Relaxed structures: P-4m2 AlGaAs2(100) [zincblende (110)] on Fm-3m Mg2Ge(111)

4 cells of AlGaAs2(100) on 5 of Mg2Ge(111), with [010] along [1-21]; the film is strained by −1.2% and −2.8% in the plane and +1.1% along its normal. The learned potential PET-MAD placed the film on the substrate, for up to three pairs of terminations. DFT then relaxed up to 6 Å on each side of the interface, with the rest of the substrate held and the rest of the film rigid, and the same atoms of each slab alone.

The strained slab of P-4m2 AlGaAs2(100) [zincblende (110)] alone (24 Al, 48 As and 24 Ga atoms), relaxed in r2SCAN+rVV10:
96
Lattice="0 7.7679 0 -11.2121 -3.884 0 0 0 35.84" pbc="T T F"
As -10.896 -2.174 6.546
As -10.895 1.71 6.546
As -5.289 1.71 6.546
As -5.29 5.594 6.546
Al -9.686 -0.233 7.238
Al -4.08 -0.232 7.238
Al -9.686 3.652 7.238
Al -4.08 3.652 7.238
Ga -6.433 -2.174 8.735
Ga -6.433 1.71 8.735
Ga -0.827 1.71 8.735
Ga -0.827 5.594 8.735
As -7.887 -0.232 8.844
As -2.281 -0.232 8.844
As -7.887 3.652 8.845
As -2.281 3.652 8.844
As -10.716 -2.172 10.826
As -10.716 1.712 10.826
As -5.11 1.712 10.826
As -5.11 5.596 10.826
Al -9.268 -0.23 10.87
Al -3.662 -0.23 10.87
Al -9.268 3.654 10.87
Al -3.662 3.654 10.87
Ga -6.455 -2.174 12.873
As -7.893 -0.235 12.873
As -2.287 -0.235 12.873
Ga -6.455 1.71 12.873
Ga -0.849 1.71 12.873
As -7.893 3.649 12.873
As -2.287 3.649 12.873
Ga -0.849 5.594 12.873
As -10.683 -2.157 14.893
Al -9.255 -0.217 14.893
Al -3.649 -0.217 14.893
As -10.683 1.727 14.893
As -5.077 1.727 14.893
Al -9.255 3.667 14.893
Al -3.649 3.667 14.893
As -5.077 5.611 14.893
Ga -6.455 -2.174 16.913
As -7.893 -0.235 16.912
As -2.287 -0.235 16.912
Ga -6.455 1.71 16.913
Ga -0.849 1.71 16.913
As -7.893 3.649 16.912
As -2.287 3.649 16.912
Ga -0.849 5.594 16.913
As -10.683 -2.157 18.932
Al -9.255 -0.217 18.932
Al -3.649 -0.217 18.932
As -10.683 1.727 18.932
As -5.077 1.727 18.932
Al -9.255 3.667 18.932
Al -3.649 3.667 18.932
As -5.077 5.611 18.932
Ga -6.455 -2.174 20.952
As -7.893 -0.235 20.952
As -2.287 -0.235 20.952
Ga -6.455 1.71 20.952
Ga -0.849 1.71 20.952
As -7.893 3.649 20.952
As -2.287 3.649 20.952
Ga -0.849 5.594 20.952
As -10.683 -2.157 22.971
Al -9.255 -0.217 22.971
Al -3.649 -0.217 22.971
As -10.683 1.727 22.971
As -5.077 1.727 22.971
Al -9.255 3.667 22.971
Al -3.649 3.667 22.971
As -5.077 5.611 22.971
Ga -6.475 -2.159 24.962
As -7.924 -0.218 25.017
As -2.318 -0.218 25.017
Ga -6.475 1.725 24.962
Ga -0.869 1.725 24.962
As -7.924 3.666 25.017
As -2.318 3.666 25.017
Ga -0.869 5.609 24.962
As -10.681 -2.156 26.973
As -10.681 1.728 26.973
As -5.075 1.728 26.973
As -5.075 5.612 26.973
Al -9.243 -0.214 27.116
Al -3.636 -0.214 27.116
Al -9.243 3.67 27.116
Al -3.636 3.67 27.116
Ga -6.886 -2.154 28.558
Ga -6.886 1.73 28.558
Ga -1.28 1.73 28.558
Ga -1.28 5.613 28.558
As -8.07 -0.212 29.281
As -2.463 -0.212 29.281
As -8.07 3.672 29.281
As -2.463 3.672 29.281

The interface (24 Al, 48 As, 24 Ga, 35 Ge and 70 Mg atoms), relaxed in r2SCAN+rVV10:
201
Lattice="0 7.7679 0 -11.2121 -3.884 0 0 0 64" pbc="T T F"
Mg -6.728 -1.293 7.776
Mg -8.97 2.59 7.776
Mg -4.485 2.59 7.776
Mg -0.001 2.59 7.776
Mg -2.243 6.474 7.776
Ge -8.971 0 8.478
Ge -4.486 0 8.478
Ge -0.002 0 8.478
Ge -6.729 3.884 8.478
Ge -2.244 3.884 8.478
Mg -8.969 -2.589 9.477
Mg -6.726 1.295 9.477
Mg -2.242 1.295 9.477
Mg -4.484 5.179 9.477
Mg 0.001 5.179 9.477
Mg -8.968 0 11.275
Mg -4.484 0 11.275
Mg -11.211 3.884 11.275
Mg -6.726 3.884 11.275
Mg -2.241 3.884 11.275
Ge -8.97 -2.589 12.216
Ge -6.727 1.295 12.216
Ge -2.242 1.295 12.216
Ge -4.485 5.179 12.216
Ge 0 5.179 12.216
Mg -6.727 -1.295 13.116
Mg -8.97 2.589 13.116
Mg -4.485 2.589 13.116
Mg 0 2.589 13.116
Mg -2.242 6.473 13.116
Mg -8.97 -2.589 14.947
Mg -6.727 1.295 14.947
Mg -2.242 1.295 14.947
Mg -4.485 5.179 14.947
Mg 0 5.179 14.947
Ge -6.727 -1.295 15.862
Ge -8.97 2.589 15.862
Ge -4.485 2.589 15.862
Ge 0 2.589 15.862
Ge -2.242 6.473 15.862
Mg -8.97 0 16.777
Mg -4.485 0 16.777
Mg 0 0 16.777
Mg -6.727 3.884 16.777
Mg -2.242 3.884 16.777
Mg -6.727 -1.295 18.608
Mg -8.97 2.589 18.608
Mg -4.485 2.589 18.608
Mg 0 2.589 18.608
Mg -2.242 6.473 18.608
Ge -8.97 0 19.524
Ge -4.485 0 19.524
Ge 0 0 19.524
Ge -6.727 3.884 19.524
Ge -2.242 3.884 19.524
Mg -8.97 -2.589 20.439
Mg -6.727 1.295 20.439
Mg -2.242 1.295 20.439
Mg -4.485 5.179 20.439
Mg 0 5.179 20.439
Mg -8.97 0 22.27
Mg -4.485 0 22.27
Mg 0 0 22.27
Mg -6.727 3.884 22.27
Mg -2.242 3.884 22.27
Ge -8.97 -2.589 23.186
Ge -6.727 1.295 23.186
Ge -2.242 1.295 23.186
Ge -4.485 5.179 23.186
Ge 0 5.179 23.186
Mg -6.727 -1.295 24.101
Mg -8.97 2.589 24.101
Mg -4.485 2.589 24.101
Mg 0 2.589 24.101
Mg -2.242 6.473 24.101
Mg -8.97 -2.589 25.932
Mg -6.727 1.295 25.932
Mg -2.242 1.295 25.932
Mg -4.485 5.179 25.932
Mg 0 5.179 25.932
Ge -6.743 -1.296 26.837
Ge -2.242 6.432 26.82
Ge -11.206 -1.264 26.926
Ge -8.973 2.566 26.851
Ge -4.478 2.612 26.852
Mg -4.471 -0.006 27.717
Mg -2.254 3.869 27.741
Mg -8.943 0 27.773
Mg -6.76 3.884 27.803
Mg -0.011 7.759 27.754
Mg -6.746 -1.25 29.597
Mg -8.942 2.562 29.643
Mg -4.501 2.586 29.614
Mg -2.249 6.482 29.571
Mg -0.021 2.6 29.75
Ge -4.449 0.008 30.364
Ge -0.041 -0.007 30.393
Ge -6.773 3.867 30.538
Ge -8.866 0.022 30.768
Ge -2.277 3.87 30.889
Mg -9.02 -2.664 31.331
Mg -4.646 5.295 31.271
Mg -2.246 1.182 31.371
Mg -0.033 5.328 31.455
Mg -6.468 1.341 31.593
Ga -3.042 3.664 33.503
As -10.314 -2.107 33.628
Ga -8.817 -0.178 33.564
As -4.659 1.762 33.631
As -10.251 1.75 33.8
As -4.616 5.518 33.794
Ga -3.463 -0.234 34.173
Ga -9.032 3.732 34.206
As -7.341 -0.211 35.643
As -1.754 3.611 35.668
As -1.703 -0.216 35.823
Al -5.854 1.7 35.761
Al -0.251 1.73 35.783
Al -5.92 5.613 35.814
Al -0.332 5.55 35.825
As -7.307 3.642 35.851
Ga -8.656 -0.229 37.738
As -10.123 -2.161 37.814
Ga -3.11 -0.228 37.828
As -10.145 1.682 37.82
As -4.54 1.712 37.813
Ga -8.73 3.636 37.841
Ga -3.08 3.639 37.753
As -4.528 5.587 37.815
As -7.329 -0.233 39.825
As -1.723 -0.233 39.825
Al -5.901 1.707 39.825
Al -0.295 1.707 39.825
As -7.329 3.651 39.825
As -1.723 3.651 39.825
Al -5.901 5.591 39.825
Al -0.295 5.591 39.825
As -10.144 -2.195 41.845
Ga -8.707 -0.25 41.845
Ga -3.101 -0.25 41.845
As -10.144 1.689 41.845
As -4.538 1.689 41.845
Ga -8.707 3.634 41.845
Ga -3.101 3.634 41.845
As -4.538 5.573 41.845
As -7.329 -0.233 43.864
As -1.723 -0.233 43.864
Al -5.901 1.707 43.864
Al -0.295 1.707 43.864
As -7.329 3.651 43.864
As -1.723 3.651 43.864
Al -5.901 5.591 43.864
Al -0.295 5.591 43.864
As -10.144 -2.195 45.884
Ga -8.707 -0.25 45.884
Ga -3.101 -0.25 45.884
As -10.144 1.689 45.884
As -4.538 1.689 45.884
Ga -8.707 3.634 45.884
Ga -3.101 3.634 45.884
As -4.538 5.573 45.884
As -7.329 -0.233 47.904
As -1.723 -0.233 47.904
Al -5.901 1.707 47.904
Al -0.295 1.707 47.904
As -7.329 3.651 47.904
As -1.723 3.651 47.904
Al -5.901 5.591 47.904
Al -0.295 5.591 47.904
As -10.144 -2.195 49.923
Ga -8.707 -0.25 49.924
Ga -3.101 -0.25 49.924
As -10.144 1.689 49.923
As -4.538 1.689 49.923
Ga -8.707 3.634 49.924
Ga -3.101 3.634 49.924
As -4.538 5.573 49.923
Al -5.913 1.691 51.925
Al -0.307 1.691 51.925
Al -5.913 5.575 51.925
Al -0.307 5.575 51.925
As -7.352 -0.251 51.96
As -1.746 -0.251 51.96
As -7.352 3.633 51.96
As -1.746 3.633 51.96
As -10.139 -2.189 53.941
As -10.139 1.695 53.941
As -4.534 1.695 53.941
As -4.534 5.579 53.941
Ga -8.686 -0.246 54.051
Ga -3.08 -0.246 54.051
Ga -8.686 3.638 54.051
Ga -3.08 3.638 54.051
Al -6.331 -2.19 55.551
Al -6.331 1.694 55.551
Al -0.725 1.694 55.551
Al -0.725 5.578 55.551
As -7.539 -0.246 56.236
As -1.933 -0.246 56.236
As -7.539 3.638 56.236
As -1.933 3.638 56.236

The strained slab of P-4m2 AlGaAs2(100) [zincblende (110)] alone (24 Al, 48 As and 24 Ga atoms), relaxed in r2SCAN+rVV10:
96
Lattice="0 7.7679 0 -11.2121 -3.884 0 0 0 35.84" pbc="T T F"
As -10.322 -2.189 6.553
As -10.323 1.695 6.553
As -4.716 1.695 6.553
As -4.716 5.579 6.553
Ga -9.131 -0.247 7.275
Ga -3.525 -0.247 7.275
Ga -9.131 3.637 7.275
Ga -3.525 3.637 7.275
Al -5.887 1.696 8.723
Al -0.281 1.696 8.723
Al -5.887 5.58 8.723
Al -0.281 5.58 8.723
As -7.33 -0.246 8.863
As -1.724 -0.246 8.863
As -7.33 3.638 8.863
As -1.724 3.638 8.863
As -10.176 -2.188 10.818
As -10.176 1.696 10.818
As -4.57 1.696 10.818
As -4.57 5.58 10.818
Ga -8.729 -0.246 10.877
Ga -3.123 -0.246 10.877
Ga -8.729 3.638 10.877
Ga -3.123 3.638 10.877
As -7.337 -0.242 12.869
As -1.73 -0.242 12.869
Al -5.909 1.699 12.869
Al -0.303 1.698 12.869
As -7.337 3.642 12.869
As -1.73 3.642 12.869
Al -5.909 5.582 12.869
Al -0.303 5.583 12.869
As -10.152 -2.203 14.888
Ga -8.714 -0.259 14.889
Ga -3.108 -0.259 14.889
As -10.152 1.681 14.888
As -4.546 1.681 14.888
Ga -8.714 3.625 14.889
Ga -3.108 3.625 14.889
As -4.546 5.565 14.888
As -7.337 -0.242 16.908
As -1.73 -0.242 16.908
Al -5.909 1.699 16.908
Al -0.303 1.698 16.908
As -7.337 3.642 16.908
As -1.73 3.642 16.908
Al -5.909 5.582 16.908
Al -0.303 5.583 16.908
As -10.152 -2.203 18.928
Ga -8.714 -0.259 18.928
Ga -3.108 -0.259 18.928
As -10.152 1.681 18.928
As -4.546 1.681 18.928
Ga -8.714 3.625 18.928
Ga -3.108 3.625 18.928
As -4.546 5.565 18.928
As -7.337 -0.242 20.947
As -1.73 -0.242 20.947
Al -5.909 1.699 20.947
Al -0.303 1.698 20.947
As -7.337 3.642 20.947
As -1.73 3.642 20.947
Al -5.909 5.582 20.947
Al -0.303 5.583 20.947
As -10.152 -2.203 22.967
Ga -8.714 -0.259 22.967
Ga -3.108 -0.259 22.967
As -10.152 1.681 22.967
As -4.546 1.681 22.967
Ga -8.714 3.625 22.967
Ga -3.108 3.625 22.967
As -4.546 5.565 22.967
As -7.36 -0.259 25.003
As -1.754 -0.259 25.003
Al -5.921 1.683 24.968
Al -0.315 1.683 24.968
As -7.36 3.625 25.003
As -1.754 3.625 25.003
Al -5.921 5.567 24.968
Al -0.315 5.567 24.968
As -10.147 -2.197 26.985
As -10.147 1.687 26.985
As -4.541 1.687 26.985
As -4.541 5.571 26.985
Ga -8.694 -0.254 27.095
Ga -3.088 -0.254 27.095
Ga -8.694 3.63 27.095
Ga -3.088 3.63 27.095
Al -6.338 1.686 28.594
Al -0.733 1.686 28.594
Al -6.338 5.57 28.594
Al -0.733 5.57 28.594
As -7.546 -0.254 29.28
As -1.94 -0.254 29.28
As -7.546 3.63 29.28
As -1.94 3.63 29.28
